Relaxed structures: F-43m ZnTe(110) on Fm-3m NiO(100)

2 cells of ZnTe(110) on 3 of NiO(100), with [001] along [01-1]; the film is strained by +2.4% and −3.7% in the plane and +1.1% along its normal. The learned potential PET-MAD placed the film on the substrate, for up to three pairs of terminations. DFT then relaxed up to 6 Å on each side of the interface, with the rest of the substrate held and the rest of the film rigid, and the same atoms of each slab alone.

The interface (54 Ni, 54 O, 18 Te and 18 Zn atoms), relaxed in r2SCAN+rVV10:
144
Lattice="0 5.8625 0 -8.8091 0 0 0 0 51.2" pbc="T T F"
O -7.343 1.442 6.737
O -4.407 1.442 6.737
O -1.47 1.442 6.737
O -7.344 4.373 6.736
O -4.407 4.373 6.736
O -1.471 4.373 6.736
Ni -5.875 5.839 6.748
Ni -2.939 5.839 6.748
Ni -0.003 5.839 6.748
Ni -5.875 2.907 6.751
Ni -2.939 2.907 6.751
Ni -0.003 2.907 6.751
Ni -7.344 1.441 8.847
Ni -4.407 1.441 8.847
Ni -1.471 1.441 8.847
Ni -7.343 4.372 8.847
Ni -4.407 4.372 8.847
Ni -1.471 4.372 8.847
O -5.876 2.906 8.869
O -2.939 2.906 8.869
O -0.003 2.906 8.869
O -5.875 5.838 8.865
O -2.938 5.838 8.865
O -0.002 5.838 8.865
Ni -5.874 5.838 10.95
Ni -2.938 5.838 10.95
Ni -0.001 5.838 10.95
O -7.342 1.441 10.968
O -4.405 1.441 10.968
O -1.469 1.441 10.968
Ni -5.874 2.906 10.951
Ni -2.937 2.906 10.951
Ni -0.001 2.906 10.951
O -7.342 4.372 10.969
O -4.406 4.372 10.969
O -1.469 4.372 10.969
Ni -7.341 1.44 13.06
Ni -4.404 1.44 13.06
Ni -1.468 1.44 13.06
O -5.873 2.906 13.06
O -2.936 2.906 13.06
O 0 2.906 13.06
Ni -7.341 4.371 13.06
Ni -4.404 4.371 13.06
Ni -1.468 4.371 13.06
O -5.873 5.837 13.06
O -2.936 5.837 13.06
O 0 5.837 13.06
O -7.341 1.445 15.134
O -4.404 1.445 15.134
O -1.468 1.445 15.134
Ni -5.873 2.911 15.134
Ni -2.936 2.911 15.134
Ni 0 2.911 15.134
O -7.341 4.376 15.134
O -4.404 4.376 15.134
O -1.468 4.376 15.134
Ni -5.873 5.842 15.134
Ni -2.936 5.842 15.134
Ni 0 5.842 15.134
Ni -7.341 1.45 17.209
Ni -4.404 1.45 17.209
Ni -1.468 1.45 17.209
O -5.873 2.916 17.209
O -2.936 2.916 17.209
O 0 2.916 17.209
Ni -7.341 4.382 17.209
Ni -4.404 4.382 17.209
Ni -1.468 4.382 17.209
O -5.873 5.847 17.209
O -2.936 5.847 17.209
O 0 5.847 17.209
O -7.342 1.45 19.293
O -4.402 1.449 19.294
O -1.468 1.449 19.301
Ni -5.872 2.916 19.294
Ni -2.933 2.916 19.3
Ni -0.002 2.916 19.3
O -7.342 4.382 19.293
O -4.401 4.382 19.294
O -1.468 4.383 19.3
Ni -5.872 5.847 19.296
Ni -2.934 5.847 19.305
Ni -0.001 5.847 19.304
Ni -1.467 1.447 21.409
Ni -7.342 1.45 21.387
Ni -4.4 1.45 21.39
O -5.871 2.914 21.365
O -2.931 2.914 21.383
O -0.003 2.914 21.382
Ni -7.342 4.384 21.387
Ni -4.4 4.384 21.389
Ni -1.467 4.386 21.406
O -5.871 5.846 21.374
O -2.932 5.848 21.402
O -0.002 5.848 21.4
O -7.33 1.468 23.435
O -4.412 1.468 23.439
Ni -8.804 2.931 23.436
Ni -5.871 2.933 23.418
Ni -2.936 2.931 23.438
O -7.33 4.384 23.427
O -4.412 4.384 23.431
Ni -5.871 5.859 23.428
O -1.465 1.466 23.479
O -1.465 4.385 23.463
Ni -8.798 5.854 23.485
Ni -2.942 5.854 23.491
Te -8.031 0.159 26.575
Te -3.578 0.16 26.57
Zn -5.804 1.335 27.227
Zn -1.4 1.372 27.273
Zn -8.007 4.731 28.881
Zn -3.598 4.729 28.878
Te -5.803 3.242 28.99
Te -1.398 3.257 29.032
Te -7.998 0.293 31.138
Te -3.603 0.293 31.136
Zn -1.396 1.744 31.197
Zn -5.8 1.761 31.184
Te -5.801 3.247 33.34
Te -1.396 3.247 33.34
Zn -8.003 4.701 33.34
Zn -3.598 4.701 33.34
Te -8.003 0.316 35.516
Te -3.598 0.316 35.516
Zn -5.801 1.77 35.516
Zn -1.396 1.77 35.516
Te -5.801 3.247 37.692
Te -1.396 3.247 37.692
Zn -8.003 4.701 37.692
Zn -3.598 4.701 37.692
Zn -5.799 1.758 39.838
Zn -1.395 1.758 39.838
Te -8.002 0.298 39.885
Te -3.598 0.298 39.885
Te -5.803 3.25 42.007
Te -1.399 3.25 42.007
Zn -8.005 4.718 42.117
Zn -3.6 4.718 42.117
Zn -5.804 1.302 43.701
Zn -1.4 1.302 43.701
Te -8.005 0.132 44.414
Te -3.6 0.132 44.414

The strained slab of F-43m ZnTe(110) alone (18 Te and 18 Zn atoms), relaxed in r2SCAN+rVV10:
36
Lattice="0 5.8625 0 -8.8091 0 0 0 0 32" pbc="T T F"
Te -8.004 0.134 7.102
Te -3.599 0.134 7.102
Zn -5.803 1.302 7.815
Zn -1.398 1.302 7.816
Zn -8.004 4.719 9.4
Zn -3.6 4.719 9.4
Te -5.801 3.249 9.511
Te -1.398 3.25 9.509
Te -8.003 0.299 11.632
Te -3.598 0.298 11.631
Zn -5.798 1.755 11.679
Zn -1.395 1.758 11.678
Te -5.8 3.248 13.824
Te -1.396 3.248 13.824
Zn -8.002 4.702 13.824
Zn -3.598 4.702 13.824
Te -8.003 0.317 16
Te -3.598 0.317 16
Zn -5.8 1.771 16
Zn -1.396 1.771 16
Te -5.8 3.248 18.176
Te -1.396 3.248 18.176
Zn -8.002 4.702 18.176
Zn -3.598 4.702 18.176
Zn -5.799 1.759 20.321
Zn -1.395 1.759 20.321
Te -8.002 0.299 20.369
Te -3.597 0.299 20.369
Te -5.803 3.251 22.49
Te -1.398 3.251 22.49
Zn -8.005 4.72 22.601
Zn -3.6 4.72 22.601
Zn -5.804 1.304 24.184
Zn -1.4 1.304 24.184
Te -8.005 0.133 24.898
Te -3.6 0.133 24.898
